Relaxed surfaces of Ti2CO (P4/nmm)

Miller indices refer to the conventional cell with roughly a = 3.0 Å, c = 8.7 Å. A slab's termination, or an adsorbate's site, needn't be the most stable one. Unless it was free, the lattice is the bulk crystal's, which may come from another functional.

A (001) slab (2 C, 2 O and 4 Ti atoms), relaxed in RPBE:
8
Lattice="3.064 0 0 0 3.064 0 0 0 21.4724" pbc="T T F"
O 0.766 0.766 7.358
Ti 2.298 2.298 7.651
C 2.298 2.298 9.6
Ti 0.766 0.766 9.736
Ti 2.298 2.298 11.736
C 0.766 0.766 11.872
Ti 0.766 0.766 13.822
O 2.298 2.298 14.114

A (001) slab with H added as an adsorbate (8 C, 1 H, 8 O and 16 Ti atoms), relaxed in RPBE with the first 16 atoms held:
33
Lattice="6.1281 0 0 0 6.1281 0 0 0 21.4724" pbc="T T F"
O 0.766 0.766 6.108
O 3.83 0.766 6.108
O 0.766 3.83 6.108
O 3.83 3.83 6.108
Ti 2.298 2.298 6.401
Ti 5.362 2.298 6.401
Ti 2.298 5.362 6.401
Ti 5.362 5.362 6.401
C 2.298 2.298 8.35
C 5.362 2.298 8.35
C 2.298 5.362 8.35
C 5.362 5.362 8.35
Ti 0.766 0.766 8.486
Ti 3.83 0.766 8.486
Ti 0.766 3.83 8.486
Ti 3.83 3.83 8.486
Ti 2.285 2.285 10.507
Ti 5.375 2.285 10.507
Ti 2.285 5.375 10.507
Ti 5.375 5.375 10.507
C 0.766 0.766 10.609
C 3.83 0.766 10.628
C 0.766 3.83 10.628
C 3.83 3.83 10.608
Ti 3.83 3.83 12.543
Ti 3.83 0.766 12.581
Ti 0.766 3.83 12.581
Ti 0.766 0.766 12.715
O 2.331 2.331 12.783
O 5.329 2.331 12.783
O 2.331 5.329 12.783
O 5.329 5.329 12.783
H 0.766 0.766 14.534

A (001) slab with H added as an adsorbate (8 C, 1 H, 8 O and 16 Ti atoms), relaxed in RPBE with the first 16 atoms held:
33
Lattice="6.1281 0 0 0 6.1281 0 0 0 21.4724" pbc="T T F"
O 0.766 0.766 6.108
O 3.83 0.766 6.108
O 0.766 3.83 6.108
O 3.83 3.83 6.108
Ti 2.298 2.298 6.401
Ti 5.362 2.298 6.401
Ti 2.298 5.362 6.401
Ti 5.362 5.362 6.401
C 2.298 2.298 8.35
C 5.362 2.298 8.35
C 2.298 5.362 8.35
C 5.362 5.362 8.35
Ti 0.766 0.766 8.486
Ti 3.83 0.766 8.486
Ti 0.766 3.83 8.486
Ti 3.83 3.83 8.486
Ti 2.294 2.298 10.503
Ti 5.364 2.298 10.504
Ti 2.267 5.362 10.511
Ti 5.391 5.362 10.511
C 3.829 0.753 10.597
C 3.829 3.843 10.597
C 0.765 0.77 10.659
C 0.765 3.826 10.659
Ti 3.83 0.727 12.534
Ti 3.83 3.869 12.534
Ti 0.766 0.933 12.692
O 2.451 2.298 12.674
O 5.208 2.298 12.674
Ti 0.766 3.663 12.692
O 2.323 5.362 12.849
O 5.336 5.362 12.849
H 0.765 2.298 14.249
